Relaxed structures: Pnma Ir2Si(010) on Pm-3n W(100)

2 cells of Ir2Si(010) on 3 of W(100), with [100] along [010]; the film is strained by −1.2% and −4.3% in the plane and +2.7% along its normal. The learned potential PET-MAD placed the film on the substrate, for up to three pairs of terminations. DFT then relaxed up to 6 Å on each side of the interface, with the rest of the substrate held and the rest of the film rigid, and the same atoms of each slab alone.

The strained slab of Pnma Ir2Si(010) alone (48 Ir and 24 Si atoms), relaxed in r2SCAN+rVV10:
72
Lattice="5.037 0 0 0 15.1111 0 0 0 24" pbc="T T F"
Si 0.988 2.388 6.821
Si 3.507 7.489 6.821
Si 0.987 9.944 6.821
Si 3.506 15.045 6.822
Ir 1.855 4.577 6.928
Ir 4.373 5.3 6.928
Ir 1.854 12.133 6.928
Ir 4.372 12.856 6.929
Ir 3.646 2.44 6.958
Ir 1.127 7.438 6.959
Ir 3.645 9.995 6.958
Ir 1.127 14.993 6.959
Ir 4.535 0.815 8.943
Ir 2.017 1.508 8.943
Si 2.874 3.798 8.907
Si 0.355 6.081 8.907
Ir 4.535 8.371 8.943
Ir 2.017 9.063 8.943
Si 2.874 11.354 8.907
Si 0.355 13.636 8.907
Ir 0.188 3.588 8.98
Ir 2.707 6.291 8.981
Ir 0.187 11.143 8.98
Ir 2.706 13.846 8.981
Si 3.448 0.032 10.972
Si 0.929 2.291 10.972
Ir 3.606 2.483 11.001
Ir 1.779 4.576 10.963
Ir 4.298 5.303 10.963
Ir 1.088 7.396 11.001
Si 3.448 7.588 10.972
Si 0.929 9.847 10.972
Ir 3.606 10.038 11.001
Ir 1.779 12.131 10.963
Ir 4.298 12.858 10.963
Ir 1.088 14.951 11.001
Ir 4.521 0.81 13.034
Ir 2.001 1.514 13.034
Ir 0.187 3.611 13.008
Si 2.851 3.791 13.017
Si 0.334 6.087 13.015
Ir 2.707 6.27 13.007
Ir 4.521 8.366 13.034
Ir 2.001 9.07 13.034
Ir 0.187 11.166 13.008
Si 2.851 11.346 13.017
Si 0.334 13.643 13.015
Ir 2.707 13.825 13.007
Ir 3.593 2.525 15.016
Ir 1.781 4.605 15.049
Ir 4.3 5.273 15.046
Ir 1.078 7.352 15.019
Ir 3.593 10.08 15.016
Ir 1.781 12.16 15.049
Ir 4.3 12.828 15.046
Ir 1.078 14.908 15.019
Si 3.444 0.002 15.098
Si 0.921 2.317 15.099
Si 3.444 7.557 15.098
Si 0.921 9.872 15.099
Ir 4.497 0.8 17.061
Ir 1.978 1.519 17.062
Ir 0.189 3.64 17.058
Si 2.834 3.731 17.145
Si 0.313 6.143 17.147
Ir 2.705 6.239 17.056
Ir 4.497 8.355 17.061
Ir 1.978 9.075 17.062
Ir 0.189 11.195 17.058
Si 2.834 11.286 17.145
Si 0.313 13.698 17.147
Ir 2.705 13.794 17.056

The interface (48 Ir, 24 Si and 60 W atoms), relaxed in r2SCAN+rVV10:
132
Lattice="5.037 0 0 0 15.1111 0 0 0 38.4" pbc="T T F"
W 2.52 2.518 7.683
W 2.52 7.556 7.683
W 2.52 12.592 7.683
W 3.787 0.003 7.804
W 1.271 5.031 7.807
W 3.787 5.04 7.804
W 1.271 10.068 7.807
W 3.787 10.077 7.804
W 1.271 15.105 7.807
W 0 2.517 8.667
W 0 7.554 8.667
W 0 12.591 8.667
W 0.002 0 10.141
W 2.518 1.267 10.136
W 2.521 3.767 10.135
W 0.002 5.037 10.141
W 2.518 6.304 10.136
W 2.521 8.804 10.135
W 0.002 10.074 10.141
W 2.518 11.341 10.136
W 2.521 13.841 10.135
W 0.001 2.519 11.308
W 0.001 7.556 11.308
W 0.001 12.592 11.308
W 1.259 0 12.611
W 3.778 0 12.611
W 2.519 2.519 12.611
W 1.259 5.037 12.611
W 3.778 5.037 12.611
W 2.519 7.556 12.611
W 1.259 10.074 12.611
W 3.778 10.074 12.611
W 2.519 12.593 12.611
W 5.031 2.517 13.821
W 5.034 7.553 13.798
W 0.007 12.601 13.85
W 5.019 5.029 15.125
W 2.502 6.293 15.148
W 0.024 10.077 15.104
W 2.538 11.332 15.127
W 2.527 13.852 15.149
W 2.513 1.268 15.198
W 2.513 3.769 15.195
W 2.524 8.804 15.15
W 5.036 15.104 15.159
W 5.022 7.533 16.249
W 0.007 2.5 16.304
W 0.02 12.574 16.384
W 3.855 10.023 17.577
W 2.526 12.589 17.631
W 1.246 0.003 17.738
W 1.135 5.003 17.669
W 3.683 5.032 17.665
W 2.537 7.581 17.713
W 1.311 10.046 17.658
W 3.773 15.09 17.682
W 2.542 2.51 17.825
W 0.042 2.343 18.747
W 0.07 7.547 18.657
W 5 12.563 18.876
Ir 2.766 11.135 19.815
Ir 2.338 13.811 19.93
Ir 2.154 6.102 19.973
Si 1.477 3.888 20.334
Ir 4.017 4.132 20.312
Si 3.801 9.003 20.442
Ir 4.833 14.628 20.361
Ir 1.599 1.394 20.541
Ir 1.467 8.787 20.524
Si 0.465 11.005 20.639
Si 3.806 1.65 20.693
Ir 4.619 6.676 20.873
Si 3.299 12.89 22.076
Ir 0.624 12.775 22.378
Si 0.885 0.053 22.531
Ir 2.556 3.064 22.484
Ir 0.756 5.047 22.531
Si 3.295 5.373 22.497
Ir 2.436 10.682 22.505
Ir 3.241 0.189 22.588
Ir 0.023 2.355 22.577
Si 0.828 7.61 22.645
Ir 4.943 9.86 22.558
Ir 3.113 7.882 22.69
Si 1.38 11.425 24.535
Ir 4.081 11.56 24.528
Ir 2.291 13.624 24.537
Ir 1.603 1.355 24.587
Si 3.961 1.533 24.579
Si 1.406 3.798 24.588
Ir 4.081 4.011 24.589
Ir 2.243 6.094 24.577
Ir 4.769 6.819 24.598
Si 3.859 9.127 24.647
Ir 4.809 14.356 24.576
Ir 1.522 8.975 24.655
Si 0.81 0.065 26.621
Ir 3.182 0.247 26.614
Ir 4.997 2.343 26.64
Ir 2.476 3.047 26.64
Ir 0.662 5.144 26.614
Si 3.326 5.324 26.623
Si 0.81 7.62 26.621
Ir 3.182 7.803 26.614
Ir 4.997 9.899 26.64
Ir 2.476 10.603 26.64
Ir 0.662 12.699 26.614
Si 3.326 12.879 26.623
Ir 1.553 1.33 28.626
Ir 4.068 4.058 28.622
Ir 1.553 8.885 28.626
Ir 4.068 11.613 28.622
Si 3.92 1.535 28.704
Si 1.397 3.85 28.706
Ir 2.256 6.138 28.655
Ir 4.775 6.806 28.652
Si 3.92 9.091 28.704
Si 1.397 11.406 28.706
Ir 2.256 13.693 28.655
Ir 4.775 14.361 28.652
Ir 3.181 0.216 30.663
Ir 4.972 2.333 30.667
Ir 2.453 3.052 30.669
Ir 0.665 5.173 30.664
Ir 3.181 7.772 30.663
Ir 4.972 9.889 30.667
Ir 2.453 10.608 30.669
Ir 0.665 12.728 30.664
Si 0.789 0.12 30.753
Si 3.31 5.264 30.752
Si 0.789 7.676 30.753
Si 3.31 12.819 30.752
